Relaxed surfaces of ScSm3Se4O25H12 (P1)

Miller indices refer to the conventional cell with roughly a = 9.4 Å, b = 7.2 Å, c = 7.4 Å, alpha = 104.3°, beta = 87.2°, gamma = 88.8°. A slab's termination, or an adsorbate's site, needn't be the most stable one. Unless it was free, the lattice is the bulk crystal's, which may come from another functional.

A (001) slab (24 H, 50 O, 2 Sc, 8 Se and 6 Sm atoms), relaxed in r2SCAN+rVV10 with the first 45 atoms held:
90
Lattice="7.1504 0 0 -0.1226 9.3652 0 0 0 30.2411" pbc="T T F"
Sm 1.643 2.701 12.166
Sc 5.001 7.357 12.207
O 2.771 7.57 12.342
O 6.465 2.825 12.41
O 3.96 2.92 12.483
O 0.176 7.432 12.464
O 5.169 0.034 12.679
O 1.717 4.905 12.656
O 5.35 5.231 12.719
O 1.514 0.443 12.992
Se 5.261 3.677 13.206
Se 1.464 8.202 13.19
H 2.065 5.148 13.522
O 4.912 0.698 13.919
H 5.762 0.605 14.41
O 4.839 7.223 14.457
O 1.33 2.89 14.63
H 4.086 6.645 14.717
O 5.343 3.511 14.802
H 5.615 6.741 14.816
O 1.602 7.798 14.759
H 3.697 0.693 15.018
H 0.841 2.109 14.967
H 0.148 4.91 15.115
H 2.097 2.956 15.223
H 0.664 6.39 15.235
O 2.941 5.347 15.293
O 7.056 0.698 15.412
O -0.047 5.771 15.519
H 2.386 9.225 15.538
O 3.036 0.656 15.752
H 6.362 3.261 16.682
Se 3.16 4.934 16.849
Se 6.874 0.217 16.951
O 3.117 3.308 17.023
H 3.798 7.771 17.074
O 6.588 7.977 17.072
O 4.541 5.624 17.423
O 6.797 3.55 17.493
O 5.593 0.993 17.663
O 2.014 5.67 17.82
O 3.328 8.145 17.826
O 0.976 0.803 17.869
Sm 6.789 5.754 18.011
Sm 3.293 1.087 18.093
H 1.788 6.897 7.859
H 4.998 2.239 8.017
H 2.937 5.858 8.031
O 2.031 1.036 8.112
H 3.86 1.2 8.106
O 4.643 5.536 8.057
O 1.997 6.045 8.26
O 4.798 1.355 8.352
H 1.423 3.581 9.354
Se 1.688 0.581 9.622
Se 5.065 5.27 9.595
H 5.735 8.079 9.812
O 1.342 8.339 9.756
O 5.199 3.669 9.888
O 6.461 6.045 10.022
O 1.672 3.911 10.221
O 0.374 1.378 10.27
O 5.241 8.509 10.52
O 3.956 6.017 10.612
O 2.889 1.121 10.652
Sm 1.56 6.115 10.704
Sm 5.213 1.435 10.795
Sm 6.859 2.334 19.454
O 2.053 2.658 19.535
Sc 3.052 7.013 19.461
O 0.84 7.321 19.502
O 5.424 7.077 19.77
O 4.525 2.433 19.931
O 6.925 4.534 19.978
O 3.554 4.919 19.969
O 3.081 9.042 20.003
O 6.65 0.095 20.4
Se 3.25 3.387 20.438
Se 6.724 7.842 20.489
H 6.759 4.91 20.846
O 2.606 0.172 21.22
O 2.644 6.802 21.68
H 3.353 0.113 21.832
O 0.287 2.276 21.882
O 2.906 3.338 22.015
H 2.771 5.896 21.992
H 1.741 7.069 21.956
O 7.026 7.332 21.993
H 0.355 1.331 22.071
H 1.167 2.647 22.091
